Relaxed structures from a DFT study of the reaction N-Zr(C5H5)(NMe2)2* + NH3 → N-Zr(C5H5)(NH2)(NMe2)* + HNMe2 (co-reactant's ligand exchange; following N-H* + ZrCp(NMe2)3 → N-Zr(C5H5)(NMe2)2* + HNMe2; the grafted Zr is bonded to one NH of the surface) on β-Si3N4(0001) with 6.0 NH2 and 6.0 NH per nm²

They can include metastable forms and reference structures, such as a clean host or a free molecule. Learned potentials proposed many of the starting structures, and made any amorphous part.

A slab (C9H61N71Si45Zr), relaxed in r2SCAN+rVV10 with the first 60 atoms held:
187
Lattice="13.1581 0 0 -6.5791 11.3953 0 0 0 27.5" pbc="T T F"
H 10.907 0.976 6
H 6.859 1.361 6
H 1.971 1.461 6
H 4.328 4.775 6
H 0.28 5.159 6
H 8.55 5.26 6
H -2.251 8.573 6
H 6.859 8.958 6
H 1.971 9.058 6
H 4.546 1.866 6.36
H -0.657 2.727 6.36
H 9.269 3.005 6.359
H -2.033 5.664 6.36
H 5.922 6.525 6.36
H 2.689 6.803 6.359
H 4.546 9.463 6.36
H -0.657 10.323 6.36
H -3.89 10.602 6.359
N 8.772 0 7.197
Si 10.487 0.212 7.197
Si 7.731 1.379 7.197
Si 1.52 2.207 7.197
N -0.203 2.392 7.197
N 4.609 2.426 7.197
N 8.752 2.779 7.197
N 2.193 3.798 7.197
Si 3.908 4.011 7.197
Si 1.152 5.177 7.197
Si 8.099 6.006 7.197
N -1.97 6.225 7.197
N 6.376 6.191 7.197
N 2.173 6.577 7.197
N -4.386 7.597 7.197
Si -2.672 7.809 7.197
Si 7.731 8.975 7.197
Si 1.52 9.804 7.197
N -0.203 9.989 7.197
N 4.609 10.023 7.197
N -4.406 10.375 7.197
N 4.386 0 8.649
N 10.985 1.02 8.649
N 1.97 1.372 8.649
N 6.783 1.406 8.649
Si 5.059 1.591 8.649
Si -1.152 2.42 8.649
Si 9.251 3.586 8.649
N -2.193 3.799 8.649
N 4.406 4.818 8.649
N 0.203 5.205 8.649
N 8.549 5.171 8.649
Si -1.52 5.389 8.649
Si 5.427 6.218 8.649
Si 2.672 7.384 8.649
N 4.386 7.597 8.649
N -2.173 8.617 8.649
N 1.97 8.969 8.649
N 6.782 9.003 8.649
Si 5.059 9.188 8.649
Si -1.152 10.017 8.649
Si -3.908 11.183 8.649
N 8.773 0.001 10.131
Si 10.494 0.201 10.101
Si 7.738 1.391 10.102
Si 1.506 2.211 10.098
N -0.219 2.396 10.095
N 4.616 2.413 10.093
N 8.761 2.793 10.095
N 2.192 3.8 10.13
Si 3.913 3.999 10.103
Si 1.156 5.19 10.113
Si 8.084 6.006 10.101
N -1.957 6.21 10.099
N 6.36 6.191 10.094
N 2.178 6.592 10.094
N -4.385 7.596 10.133
Si -2.663 7.795 10.101
Si 7.738 8.986 10.101
Si 1.505 9.805 10.1
N -0.219 9.989 10.093
N 4.618 10.012 10.094
N -4.399 10.386 10.091
N 1.949 1.374 11.546
N 4.382 -0.001 11.642
N 10.992 1.007 11.554
N 6.794 1.421 11.555
Si 5.073 1.586 11.554
Si -1.161 2.414 11.557
Si 9.247 3.604 11.556
N 4.416 4.797 11.556
N 0.224 5.224 11.583
N 8.53 5.176 11.557
Si -1.493 5.389 11.564
Si 5.413 6.205 11.554
Si 2.667 7.401 11.554
N 4.386 7.598 11.643
N -2.165 8.595 11.556
N 1.95 8.974 11.554
N 6.794 9.016 11.556
Si 5.075 9.183 11.554
Si -1.167 10.006 11.552
Si -3.915 11.198 11.55
N -2.192 3.804 11.656
N -0.151 2.428 12.938
N 4.567 2.445 12.938
N 8.756 2.724 12.936
N 6.416 6.22 12.937
N 2.194 6.522 12.936
N -0.162 10.026 12.932
N 4.557 10.048 12.936
N -4.404 10.316 12.929
Si 10.472 0.227 13.01
Si 7.72 1.366 13.018
Si 1.549 2.207 13.01
Si 3.906 4.019 13.022
Si 8.107 6.007 13.019
N -2.024 6.248 12.952
Si -2.687 7.83 13.02
Si 7.72 8.959 13.019
Si 1.53 9.814 13.009
Si 1.163 5.162 13.064
N 8.77 0.005 13.179
N 2.204 3.793 13.174
N 8.769 7.595 13.19
H 4.137 1.82 13.621
H 9.51 2.68 13.62
H -0.503 3.077 13.637
H -2.497 5.607 13.591
H 2.959 6.487 13.608
H 6.069 6.886 13.626
H 4.14 9.415 13.617
H -3.646 10.279 13.611
H -0.501 10.704 13.613
N 10.927 1.124 14.424
N 6.725 1.295 14.429
N 2.115 1.371 14.405
N 4.34 4.91 14.433
N 8.663 5.161 14.421
H -0.518 5.878 14.353
N -2.25 8.748 14.415
N 6.721 8.895 14.429
N 2.069 8.973 14.417
H 1.8 0.416 14.509
H 11.92 1.282 14.53
H 8.334 4.211 14.532
N 0.254 5.23 14.532
H 1.711 8.034 14.526
H 6.043 2.029 14.562
H 5.315 5.105 14.603
H -1.275 8.961 14.567
H 6.056 9.643 14.563
H 1.907 1.919 15.235
H 10.536 0.736 15.273
H 7.221 1.086 15.284
H 3.854 4.634 15.277
H 8.586 5.679 15.286
H -2.729 8.515 15.272
H 7.214 8.679 15.284
H 1.983 9.497 15.277
H -2.26 6.352 15.631
H 2.839 6.898 15.728
H 10.512 3.815 16.353
H 0.337 0.843 16.508
H -0.97 2.025 16.642
Zr 0.407 4.802 16.568
C -1.933 5.908 16.557
C 2.93 6.8 16.805
C -2.132 4.563 16.942
N 0.953 2.817 16.97
H 3.99 6.608 17.024
C -0.006 1.732 17.06
H 2.595 1.488 17.151
N 2.096 5.731 17.306
H 2.677 7.768 17.267
H 2.962 3.186 17.481
C 2.202 2.413 17.598
C -1.196 6.557 17.57
H -0.868 7.587 17.561
H -0.17 1.417 18.104
C -1.518 4.381 18.205
C -0.943 5.613 18.593
H 2.071 2.213 18.674
C 2.343 5.525 18.722
H -1.491 3.464 18.774
H 3.392 5.247 18.901
H 1.726 4.716 19.123
H 2.137 6.432 19.311
H -0.406 5.801 19.509

A slab (C9H61N71Si45Zr), relaxed in r2SCAN+rVV10 with the first 60 atoms held:
187
Lattice="13.1581 0 0 -6.5791 11.3953 0 0 0 27.5" pbc="T T F"
H 10.907 0.976 6
H 6.859 1.361 6
H 1.971 1.461 6
H 4.328 4.775 6
H 0.28 5.159 6
H 8.55 5.26 6
H -2.251 8.573 6
H 6.859 8.958 6
H 1.971 9.058 6
H 4.546 1.866 6.36
H -0.657 2.727 6.36
H 9.269 3.005 6.359
H -2.033 5.664 6.36
H 5.922 6.525 6.36
H 2.689 6.803 6.359
H 4.546 9.463 6.36
H -0.657 10.323 6.36
H -3.89 10.602 6.359
N 8.772 0 7.197
Si 10.487 0.212 7.197
Si 7.731 1.379 7.197
Si 1.52 2.207 7.197
N -0.203 2.392 7.197
N 4.609 2.426 7.197
N 8.752 2.779 7.197
N 2.193 3.798 7.197
Si 3.908 4.011 7.197
Si 1.152 5.177 7.197
Si 8.099 6.006 7.197
N -1.97 6.225 7.197
N 6.376 6.191 7.197
N 2.173 6.577 7.197
N -4.386 7.597 7.197
Si -2.672 7.809 7.197
Si 7.731 8.975 7.197
Si 1.52 9.804 7.197
N -0.203 9.989 7.197
N 4.609 10.023 7.197
N -4.406 10.375 7.197
N 4.386 0 8.649
N 10.985 1.02 8.649
N 1.97 1.372 8.649
N 6.783 1.406 8.649
Si 5.059 1.591 8.649
Si -1.152 2.42 8.649
Si 9.251 3.586 8.649
N -2.193 3.799 8.649
N 4.406 4.818 8.649
N 0.203 5.205 8.649
N 8.549 5.171 8.649
Si -1.52 5.389 8.649
Si 5.427 6.218 8.649
Si 2.672 7.384 8.649
N 4.386 7.597 8.649
N -2.173 8.617 8.649
N 1.97 8.969 8.649
N 6.782 9.003 8.649
Si 5.059 9.188 8.649
Si -1.152 10.017 8.649
Si -3.908 11.183 8.649
N 8.773 0 10.133
Si 10.494 0.203 10.102
Si 7.738 1.39 10.101
Si 1.506 2.211 10.101
N -0.22 2.395 10.096
N 4.615 2.412 10.091
N 8.761 2.792 10.094
N 2.191 3.801 10.133
Si 3.913 3.999 10.101
Si 1.155 5.192 10.115
Si 8.084 6.007 10.1
N -1.959 6.21 10.096
N 6.361 6.194 10.09
N 2.179 6.592 10.096
N -4.386 7.597 10.133
Si -2.664 7.794 10.1
Si 7.737 8.988 10.102
Si 1.507 9.804 10.103
N -0.218 9.987 10.093
N 4.618 10.013 10.094
N -4.401 10.389 10.093
Si 5.071 1.577 11.547
Si 5.411 6.213 11.546
N 10.994 1.004 11.559
N 1.949 1.38 11.555
N 6.792 1.417 11.553
Si -1.159 2.413 11.561
Si 9.247 3.602 11.555
N 4.421 4.799 11.552
N 0.223 5.232 11.583
N 8.525 5.174 11.556
Si -1.496 5.388 11.56
Si 2.666 7.398 11.559
N 4.384 7.601 11.639
N -2.166 8.594 11.554
N 1.949 8.972 11.559
N 6.793 9.023 11.557
Si 5.073 9.186 11.554
Si -1.166 10.003 11.552
Si -3.918 11.202 11.554
N -2.198 11.388 11.637
N -2.192 3.802 11.654
N -0.149 2.433 12.943
N 4.545 2.428 12.922
N 8.758 2.715 12.932
N -2.051 6.245 12.939
N 6.416 6.25 12.923
N 2.197 6.522 12.946
N -0.162 10.022 12.933
N 4.555 10.046 12.938
N -4.411 10.328 12.937
Si 10.471 0.225 13.015
Si 7.719 1.359 13.017
Si 1.551 2.219 13.021
Si 3.911 4.013 13.012
Si 8.103 6.017 13.01
Si -2.693 7.834 13.017
Si 7.717 8.969 13.023
Si 1.53 9.805 13.019
Si 1.149 5.171 13.077
N 2.208 3.807 13.19
N 8.764 7.603 13.192
N 2.19 11.393 13.187
H 4.112 1.802 13.601
H 9.514 2.668 13.614
H -0.489 3.106 13.63
H -2.535 5.603 13.569
H 2.94 6.522 13.642
H 6.076 6.928 13.604
H 4.143 9.411 13.62
H -3.655 10.293 13.62
H -0.505 10.696 13.616
H -0.623 5.82 14.248
N 10.93 1.123 14.427
N 6.717 1.299 14.423
N 2.121 1.402 14.431
N 4.466 4.853 14.417
H 5.453 5.077 14.395
N 8.631 5.149 14.407
N -2.25 8.752 14.41
N 6.717 8.9 14.431
N 2.062 8.968 14.439
H 11.923 1.298 14.52
H 6.028 2.029 14.534
H 8.313 4.192 14.481
N 0.171 5.218 14.492
H 1.795 0.458 14.58
H 1.689 8.037 14.573
H -1.273 8.95 14.566
H 6.055 9.648 14.574
H 10.553 0.734 15.282
H 7.21 1.115 15.286
H 1.98 1.98 15.254
H 4.244 4.355 15.27
H 8.521 5.641 15.284
H -2.733 8.523 15.266
H 7.206 8.667 15.285
H 1.966 9.516 15.284
H -2.469 6.375 15.597
H 2.57 5.375 15.852
H 3.033 7.052 16.065
H 10.484 3.791 16.229
C -2.158 5.934 16.528
H -0.78 2.104 16.559
Zr 0.201 5.009 16.588
C 2.723 6.153 16.615
H 0.643 1.069 16.681
C -2.257 4.561 16.864
C 0.145 1.947 17.118
N 0.984 3.128 17.074
H 3.576 5.826 17.23
H 2.795 2.08 17.415
N 1.521 6.347 17.394
C -1.535 6.606 17.598
H -1.288 7.657 17.626
C 2.199 2.906 17.834
H 2.825 3.799 17.844
H 1.917 8.364 17.858
H -0.125 1.676 18.153
C -1.704 4.393 18.156
C 1.663 7.411 18.35
C -1.249 5.652 18.604
H -1.622 3.463 18.697
H 1.982 2.641 18.882
H 0.744 7.557 18.916
H 2.471 7.199 19.066
H -0.755 5.845 19.545

A slab (C9H61N71Si45Zr), relaxed in r2SCAN+rVV10 with the first 60 atoms held:
187
Lattice="13.1581 0 0 -6.5791 11.3953 0 0 0 27.5" pbc="T T F"
H 10.907 0.976 6
H 6.859 1.361 6
H 1.971 1.461 6
H 4.328 4.775 6
H 0.28 5.159 6
H 8.55 5.26 6
H -2.251 8.573 6
H 6.859 8.958 6
H 1.971 9.058 6
H 4.546 1.866 6.36
H -0.657 2.727 6.36
H 9.268 3.005 6.359
H -2.033 5.664 6.36
H 5.922 6.525 6.36
H 2.69 6.803 6.359
H 4.546 9.463 6.36
H -0.657 10.323 6.36
H -3.89 10.602 6.359
N 8.772 0 7.197
Si 10.487 0.212 7.197
Si 7.731 1.378 7.197
Si 1.52 2.207 7.197
N -0.203 2.392 7.197
N 4.609 2.426 7.197
N 8.752 2.779 7.197
N 2.193 3.798 7.197
Si 3.908 4.011 7.197
Si 1.152 5.177 7.197
Si 8.099 6.006 7.197
N -1.97 6.225 7.197
N 6.376 6.19 7.197
N 2.173 6.577 7.197
N -4.386 7.597 7.197
Si -2.672 7.809 7.197
Si 7.731 8.975 7.197
Si 1.52 9.804 7.197
N -0.203 9.989 7.197
N 4.609 10.023 7.197
N -4.406 10.375 7.197
N 4.386 0 8.649
N 10.985 1.02 8.649
N 1.97 1.372 8.649
N 6.782 1.406 8.649
Si 5.059 1.591 8.649
Si -1.152 2.42 8.649
Si 9.251 3.586 8.649
N -2.193 3.798 8.649
N 4.406 4.818 8.649
N 0.203 5.205 8.649
N 8.549 5.171 8.649
Si -1.52 5.39 8.649
Si 5.427 6.218 8.649
Si 2.672 7.384 8.649
N 4.386 7.597 8.649
N -2.173 8.617 8.649
N 1.97 8.969 8.649
N 6.782 9.003 8.649
Si 5.059 9.188 8.649
Si -1.152 10.017 8.649
Si -3.908 11.183 8.649
Si 10.49 0.199 10.101
Si 7.739 1.389 10.101
Si 1.506 2.207 10.102
N -0.218 2.39 10.094
N 4.613 2.412 10.091
N 8.762 2.791 10.091
N 2.193 3.799 10.133
Si 3.914 3.997 10.1
Si 1.161 5.191 10.101
Si 8.085 6.007 10.101
N -1.961 6.213 10.094
N 6.359 6.191 10.095
N 2.181 6.593 10.096
N -4.387 7.598 10.134
Si -2.665 7.798 10.103
Si 7.735 8.987 10.102
Si 1.505 9.8 10.115
N -0.22 9.987 10.097
N 4.614 10.007 10.096
N -4.401 10.388 10.094
N 2.192 11.393 10.133
Si 5.072 1.579 11.547
Si 9.256 3.603 11.548
N 10.989 0.999 11.553
N 1.948 1.372 11.557
N 6.792 1.428 11.553
Si -1.163 2.402 11.554
N -2.185 3.798 11.638
N 4.415 4.796 11.556
N 0.219 5.223 11.555
N 8.534 5.174 11.554
Si -1.501 5.384 11.552
Si 5.414 6.207 11.555
Si 2.66 7.406 11.56
N -2.166 8.597 11.559
N 1.937 8.973 11.583
N 6.791 9.019 11.559
Si 5.069 9.185 11.561
Si -1.161 10.005 11.559
Si -3.913 11.196 11.554
N -2.196 11.391 11.64
N 4.382 7.596 11.655
N -0.16 2.413 12.937
N 4.539 2.432 12.925
N 8.78 2.723 12.923
N -2.019 6.244 12.933
N 6.427 6.227 12.932
N 2.196 6.499 12.941
N -0.168 10.038 12.946
N 4.547 10.05 12.943
N -4.399 10.317 12.938
Si 10.461 0.234 13.019
Si 7.727 1.38 13.012
Si 1.533 2.2 13.022
Si 3.897 4.009 13.011
Si 1.142 5.147 13.018
Si 8.121 6.005 13.017
Si -2.678 7.817 13.019
Si 7.727 8.956 13.016
Si 1.526 9.807 13.077
N 8.758 0.009 13.186
N 2.192 3.79 13.193
N -4.384 7.595 13.186
H 4.122 1.798 13.606
H 9.539 2.662 13.602
H -0.51 3.082 13.622
H -2.429 5.61 13.618
H 2.993 6.402 13.571
H 6.09 6.906 13.614
H 4.133 9.42 13.629
H -3.643 10.277 13.621
H -0.538 10.682 13.642
H 1.847 7.953 14.26
N 10.882 1.138 14.427
N 2.092 1.367 14.431
N 6.727 1.429 14.421
H 6.039 2.172 14.412
N 4.383 4.9 14.408
N 0.129 5.076 14.414
N 8.674 5.168 14.424
N -2.219 8.697 14.436
N 6.719 8.903 14.428
H 8.385 4.207 14.537
H 5.371 5.104 14.483
N 1.973 8.944 14.495
H 6.071 9.675 14.52
H 1.775 0.419 14.57
H 11.863 1.324 14.579
H -0.527 5.826 14.575
H -1.225 8.846 14.561
H 10.449 0.726 15.248
H 7.274 1.475 15.272
H 2.046 1.905 15.285
H 4.012 4.562 15.285
H 0.571 4.769 15.268
H 8.59 5.689 15.286
H -2.636 8.337 15.285
H 7.245 8.771 15.283
H 2.313 6.092 15.617
H 0.526 10.909 15.853
H 4.66 7.248 16.146
H -1.127 10.402 16.133
C 2.57 6.591 16.536
Zr 2.154 9.088 16.589
H 5.176 9.805 16.594
C -0.18 10.624 16.645
H 11.859 0.166 16.737
C 3.812 7.213 16.817
N 3.349 10.743 17.065
C 4.795 10.665 17.15
H 6.239 0.126 17.265
H 9.842 1.445 17.359
N 0.326 9.507 17.412
C 1.717 6.79 17.639
H 0.692 6.459 17.713
C 9.453 0.51 17.793
H 8.364 0.564 17.782
H -1.563 8.719 17.922
C 3.723 7.784 18.109
H 5.137 10.574 18.194
C -0.625 9.054 18.392
C 2.428 7.532 18.612
H 4.5 8.335 18.616
H 9.775 0.49 18.847
H -0.224 8.227 18.976
H -0.891 9.862 19.09
H 2.048 7.866 19.566

A slab (C9H61N71Si45Zr), relaxed in r2SCAN+rVV10 with the first 60 atoms held:
187
Lattice="13.1581 0 0 -6.5791 11.3953 0 0 0 27.5" pbc="T T F"
H 10.907 0.976 6
H 6.859 1.361 6
H 1.971 1.461 6
H 4.328 4.775 6
H 0.28 5.159 6
H 8.55 5.26 6
H -2.251 8.573 6
H 6.859 8.958 6
H 1.971 9.058 6
H 4.546 1.866 6.36
H -0.657 2.727 6.36
H 9.269 3.005 6.359
H -2.033 5.664 6.36
H 5.922 6.525 6.36
H 2.689 6.803 6.359
H 4.546 9.463 6.36
H -0.657 10.323 6.36
H -3.89 10.602 6.359
N 8.772 0 7.197
Si 10.487 0.212 7.197
Si 7.731 1.379 7.197
Si 1.52 2.207 7.197
N -0.203 2.392 7.197
N 4.609 2.426 7.197
N 8.752 2.779 7.197
N 2.193 3.798 7.197
Si 3.908 4.011 7.197
Si 1.152 5.177 7.197
Si 8.099 6.006 7.197
N -1.97 6.225 7.197
N 6.376 6.191 7.197
N 2.173 6.577 7.197
N -4.386 7.597 7.197
Si -2.672 7.809 7.197
Si 7.731 8.975 7.197
Si 1.52 9.804 7.197
N -0.203 9.989 7.197
N 4.609 10.023 7.197
N -4.406 10.375 7.197
N 4.386 0 8.649
N 10.985 1.02 8.649
N 1.97 1.372 8.649
N 6.783 1.406 8.649
Si 5.059 1.591 8.649
Si -1.152 2.42 8.649
Si 9.251 3.586 8.649
N -2.193 3.799 8.649
N 4.406 4.818 8.649
N 0.203 5.205 8.649
N 8.549 5.171 8.649
Si -1.52 5.389 8.649
Si 5.427 6.218 8.649
Si 2.672 7.384 8.649
N 4.386 7.597 8.649
N -2.173 8.617 8.649
N 1.97 8.969 8.649
N 6.782 9.003 8.649
Si 5.059 9.188 8.649
Si -1.152 10.017 8.649
Si -3.908 11.183 8.649
N 8.773 0 10.133
Si 10.494 0.203 10.102
Si 7.738 1.39 10.101
Si 1.506 2.211 10.101
N -0.22 2.395 10.096
N 4.615 2.412 10.091
N 8.761 2.792 10.095
N 2.191 3.801 10.133
Si 3.913 3.999 10.101
Si 1.155 5.192 10.115
Si 8.084 6.007 10.099
N -1.959 6.21 10.096
N 6.361 6.194 10.09
N 2.179 6.592 10.096
N -4.386 7.597 10.134
Si -2.664 7.794 10.1
Si 7.737 8.988 10.102
Si 1.507 9.804 10.103
N -0.218 9.987 10.093
N 4.618 10.013 10.094
N -4.401 10.389 10.093
Si 5.071 1.577 11.547
Si 5.411 6.213 11.546
N 10.994 1.004 11.559
N 1.949 1.379 11.554
N 6.792 1.417 11.553
Si -1.159 2.413 11.561
Si 9.247 3.602 11.555
N 4.42 4.799 11.552
N 0.223 5.232 11.582
N 8.525 5.174 11.556
Si -1.496 5.388 11.559
Si 2.666 7.398 11.559
N 4.384 7.601 11.639
N -2.166 8.594 11.554
N 1.949 8.972 11.559
N 6.793 9.022 11.557
Si 5.073 9.186 11.554
Si -1.166 10.003 11.552
Si -3.918 11.202 11.553
N -2.198 11.388 11.637
N -2.192 3.802 11.655
N -0.149 2.433 12.943
N 4.545 2.428 12.922
N 8.758 2.715 12.932
N -2.051 6.245 12.939
N 6.416 6.25 12.923
N 2.198 6.522 12.946
N -0.162 10.021 12.933
N 4.555 10.046 12.938
N -4.41 10.328 12.937
Si 10.471 0.225 13.015
Si 7.718 1.359 13.017
Si 1.551 2.219 13.02
Si 3.911 4.013 13.012
Si 8.103 6.017 13.01
Si -2.693 7.834 13.017
Si 7.717 8.969 13.023
Si 1.53 9.805 13.019
Si 1.149 5.171 13.077
N 2.208 3.807 13.19
N 8.764 7.603 13.193
N 2.19 11.393 13.187
H 4.112 1.802 13.601
H 9.514 2.668 13.614
H -0.488 3.107 13.628
H -2.535 5.603 13.568
H 2.94 6.52 13.642
H 6.076 6.927 13.604
H 4.144 9.411 13.621
H -3.655 10.294 13.62
H -0.506 10.694 13.617
H -0.623 5.82 14.249
N 10.93 1.124 14.427
N 6.716 1.298 14.422
N 2.122 1.401 14.429
N 4.463 4.853 14.418
H 5.451 5.077 14.398
N 8.631 5.15 14.407
N -2.248 8.75 14.411
N 6.718 8.9 14.432
N 2.062 8.967 14.438
H 11.923 1.3 14.517
H 6.026 2.028 14.533
H 8.313 4.193 14.483
N 0.172 5.217 14.491
H 1.795 0.458 14.579
H 1.69 8.035 14.568
H -1.271 8.945 14.57
H 6.056 9.65 14.574
H 10.556 0.734 15.283
H 7.207 1.113 15.285
H 1.983 1.98 15.252
H 4.241 4.354 15.271
H 8.525 5.642 15.284
H -2.735 8.524 15.265
H 7.206 8.667 15.285
H 1.962 9.513 15.285
H -2.467 6.374 15.602
H 2.577 5.388 15.861
H 3.028 7.068 16.071
H 10.493 3.784 16.212
C -2.158 5.927 16.531
H -0.761 2.101 16.558
Zr 0.204 5.01 16.588
C 2.72 6.169 16.622
H 0.669 1.073 16.679
C -2.254 4.551 16.855
C 0.166 1.949 17.116
N 1 3.133 17.07
H 3.57 5.849 17.245
H 2.815 2.093 17.402
N 1.511 6.36 17.392
C -1.54 6.592 17.608
H -1.298 7.644 17.645
C 2.218 2.915 17.826
H 2.841 3.81 17.835
H 1.872 8.388 17.839
C -1.703 4.374 18.147
H -0.102 1.677 18.151
C 1.636 7.435 18.338
C -1.254 5.631 18.607
H -1.619 3.44 18.681
H 2.005 2.646 18.874
H 0.715 7.569 18.904
H 2.448 7.244 19.055
H -0.764 5.817 19.551

A slab (C9H64N72Si45Zr), relaxed in r2SCAN+rVV10 with the first 60 atoms held:
191
Lattice="13.1581 0 0 -6.5791 11.3953 0 0 0 27.5" pbc="T T F"
H 10.907 0.976 6
H 6.859 1.361 6
H 1.971 1.461 6
H 4.328 4.775 6
H 0.28 5.159 6
H 8.55 5.26 6
H -2.251 8.573 6
H 6.859 8.958 6
H 1.971 9.058 6
H 4.546 1.866 6.36
H -0.657 2.727 6.36
H 9.269 3.005 6.359
H -2.033 5.664 6.36
H 5.922 6.525 6.36
H 2.689 6.803 6.359
H 4.546 9.463 6.36
H -0.657 10.323 6.36
H -3.89 10.602 6.359
N 8.772 0 7.197
Si 10.487 0.212 7.197
Si 7.731 1.379 7.197
Si 1.52 2.207 7.197
N -0.203 2.392 7.197
N 4.609 2.426 7.197
N 8.752 2.779 7.197
N 2.193 3.798 7.197
Si 3.908 4.011 7.197
Si 1.152 5.177 7.197
Si 8.099 6.006 7.197
N -1.97 6.225 7.197
N 6.376 6.191 7.197
N 2.173 6.577 7.197
N -4.386 7.597 7.197
Si -2.672 7.809 7.197
Si 7.731 8.975 7.197
Si 1.52 9.804 7.197
N -0.203 9.989 7.197
N 4.609 10.023 7.197
N -4.406 10.375 7.197
N 4.386 0 8.649
N 10.985 1.02 8.649
N 1.97 1.372 8.649
N 6.783 1.406 8.649
Si 5.059 1.591 8.649
Si -1.152 2.42 8.649
Si 9.251 3.586 8.649
N -2.193 3.799 8.649
N 4.406 4.818 8.649
N 0.203 5.205 8.649
N 8.549 5.171 8.649
Si -1.52 5.389 8.649
Si 5.427 6.218 8.649
Si 2.672 7.384 8.649
N 4.386 7.597 8.649
N -2.173 8.617 8.649
N 1.97 8.969 8.649
N 6.782 9.003 8.649
Si 5.059 9.188 8.649
Si -1.152 10.017 8.649
Si -3.908 11.183 8.649
N 8.773 0.001 10.134
Si 10.494 0.201 10.098
Si 7.738 1.391 10.102
Si 1.506 2.212 10.1
N -0.221 2.395 10.097
N 4.614 2.413 10.091
N 8.763 2.793 10.098
N 2.188 3.801 10.126
Si 3.908 3.999 10.098
Si 1.152 5.192 10.118
Si 8.085 6.008 10.1
N -1.961 6.21 10.097
N 6.362 6.19 10.094
N 2.176 6.592 10.095
N -4.385 7.597 10.132
Si -2.664 7.796 10.099
Si 7.738 8.988 10.102
Si 1.506 9.803 10.101
N -0.219 9.992 10.093
N 4.616 10.011 10.091
N -4.4 10.39 10.094
N 4.412 4.797 11.544
N -2.169 8.604 11.549
Si 5.07 9.171 11.545
N 4.381 0.005 11.647
N 10.993 1.005 11.555
N 1.949 1.38 11.553
N 6.795 1.425 11.556
Si 5.072 1.592 11.555
Si -1.157 2.413 11.561
Si 9.25 3.604 11.556
N 0.219 5.234 11.586
N 8.534 5.177 11.559
Si -1.496 5.396 11.565
Si 5.411 6.198 11.552
Si 2.663 7.394 11.559
N 4.384 7.589 11.637
N 1.949 8.972 11.556
N 6.789 9.015 11.553
Si -1.168 10.013 11.551
Si -3.919 11.203 11.556
N -2.19 3.804 11.668
N -0.152 2.422 12.949
N 4.572 2.46 12.935
N 8.756 2.726 12.942
N 6.415 6.208 12.936
N -2.049 6.264 12.941
N 2.188 6.53 12.948
N -0.159 10.034 12.93
N 4.543 10.028 12.923
N -4.425 10.333 12.936
Si 10.467 0.205 12.994
Si 7.718 1.366 13.021
Si 1.553 2.221 13.018
Si 3.896 4.03 13.012
Si 8.105 6.019 13.01
Si -2.699 7.851 13.013
Si 7.707 8.97 13.021
Si 1.531 9.807 13.014
Si 1.144 5.176 13.088
N 8.768 0.004 13.183
N 2.195 3.806 13.157
N 8.759 7.606 13.188
H 4.152 1.833 13.621
H 9.503 2.688 13.631
H -0.457 3.139 13.607
H -2.524 5.634 13.585
H 2.955 6.486 13.62
H 6.053 6.855 13.635
H 4.117 9.396 13.6
H -3.668 10.29 13.619
H -0.492 10.725 13.602
H -0.626 5.772 14.299
N 11.001 1.045 14.421
H 12.014 1.119 14.423
N 6.724 1.298 14.43
N 2.13 1.407 14.426
N 4.298 4.922 14.417
N 8.646 5.177 14.446
N -2.266 8.803 14.38
N 6.708 8.893 14.43
N 2.086 8.973 14.419
H 8.268 4.239 14.523
N 0.188 5.189 14.509
H 1.805 8.007 14.514
H -1.292 9.038 14.495
H 1.817 0.466 14.615
H 6.04 2.027 14.571
H 6.025 9.626 14.556
H 5.254 5.081 14.687
H 3.668 4.772 15.196
H 10.694 0.567 15.262
H 7.204 1.058 15.286
H 2.143 1.976 15.263
H 11.254 2.883 15.262
H 8.408 5.709 15.277
H -2.698 8.566 15.26
H 7.208 8.705 15.288
H 1.999 9.481 15.288
H 10.562 4.337 15.462
N -1.929 3.692 15.891
H -0.166 1.7 16.046
H -2.429 6.613 15.978
H -0.148 7.998 16.236
H 3.793 6.513 16.349
H 2.177 7.194 16.455
Zr 0.19 4.867 16.608
H 10.782 3.347 16.736
C -1.759 6.58 16.824
N 2.276 5.145 16.946
C 2.854 6.477 16.92
C -0.552 7.302 16.957
C -0.033 1.706 17.126
H 4.205 4.28 17.113
H 0.745 0.958 17.354
H 2.854 3.217 17.543
H 12.193 1.335 17.593
N 0.345 3.014 17.593
C 3.212 4.244 17.589
H 3.086 6.843 17.935
C -1.907 5.764 17.968
H -2.729 5.094 18.172
C 0.049 6.916 18.178
H 3.376 4.505 18.649
H 0.979 7.288 18.576
C -0.794 5.971 18.802
C 0.69 2.958 18.998
H 1.476 2.212 19.194
H 1.068 3.919 19.35
H -0.176 2.683 19.623
H -0.616 5.49 19.751
